Relaxed surfaces of SnCa2O4 (Pbam)

Miller indices refer to the conventional cell with roughly a = 5.8 Å, b = 9.7 Å, c = 3.3 Å. A slab's termination, or an adsorbate's site, needn't be the most stable one. Unless it was free, the lattice is the bulk crystal's, which may come from another functional.

A (111) slab (24 Ca, 48 O and 12 Sn atoms), relaxed in r2SCAN with the first 28 atoms held:
84
Lattice="6.6084 0 0 1.6144 10.1211 0 0 0 30.4368" pbc="T T F"
O 5.199 0.982 12.961
O 1.211 2.437 12.981
Ca 6.332 6.093 13.169
O 5.322 8.399 13.245
Ca 2.924 0.921 13.552
O 4.057 5.826 13.7
Sn 5.877 2.671 13.856
Sn 3.38 7.731 13.856
O 2.702 9.637 14.011
Ca 2.221 4.421 14.159
O 1.437 7.063 14.467
Ca 7.035 9.369 14.543
O 3.934 2.905 14.73
O 6.554 4.36 14.751
O 3.585 0.185 15.686
O 6.205 1.64 15.706
Ca 4.718 5.297 15.894
O 3.708 7.603 15.97
Ca 1.309 0.124 16.278
O 2.442 5.03 16.425
Sn 4.262 1.874 16.581
Sn 1.765 6.935 16.581
O 7.696 8.84 16.737
Ca 0.607 3.624 16.884
O 6.431 6.267 17.192
Ca 5.421 8.573 17.268
O 2.319 2.108 17.456
O 4.939 3.563 17.476
O 1.725 2.746 7.541
Ca 2.846 7.907 7.803
O 4.554 4.108 7.892
Ca 6.118 2.51 8.002
O 1.957 9.928 7.988
O 7.258 7.47 8.173
Sn 2.653 4.148 8.534
O 4.381 1.058 8.571
Sn 6.729 9.354 8.628
Ca 5.54 5.981 8.687
Ca 2.103 0.928 8.924
O 4.731 8.609 8.942
O 3.13 6.058 9.125
O 7.28 4.617 9.388
O 6.815 1.828 10.208
O 2.865 3.246 10.382
Ca 1.328 6.82 10.44
O 6.951 9.128 10.65
Ca 4.558 1.748 10.833
O 5.648 6.609 10.952
Sn 0.87 3.49 11.145
Sn 4.968 8.51 11.139
O 2.715 0.299 11.23
Ca 3.845 5.236 11.438
O 3.053 7.834 11.727
Ca 0.462 0.081 11.793
O 5.548 3.726 12.03
O 1.572 5.171 12.061
O 4.591 0.819 18.407
O 3.573 9.495 18.376
Ca 3.068 4.463 18.644
O 2.092 6.832 18.71
Ca 7.908 9.43 18.998
O 0.815 4.246 19.207
Sn 2.66 1.055 19.292
Sn 6.785 6.156 19.298
O 6.105 8.057 19.485
Ca 5.581 2.797 19.604
O 4.802 5.538 19.786
Ca 3.816 7.846 19.997
O 0.665 1.299 20.055
O 3.323 2.717 20.229
O 4.473 10.049 21.049
O 2.015 8.608 21.312
Ca 1.427 3.617 21.513
O 7.022 6.057 21.495
Sn 5.024 5.312 21.809
Ca 6.213 8.685 21.75
Sn 0.878 0.397 21.903
O 5.758 3.487 21.866
O 4.495 7.196 22.264
Ca 4.021 2.035 22.435
O 3.188 4.738 22.449
O 5.585 0.437 22.545
Ca 2.299 6.759 22.634
O 1.805 1.799 22.896
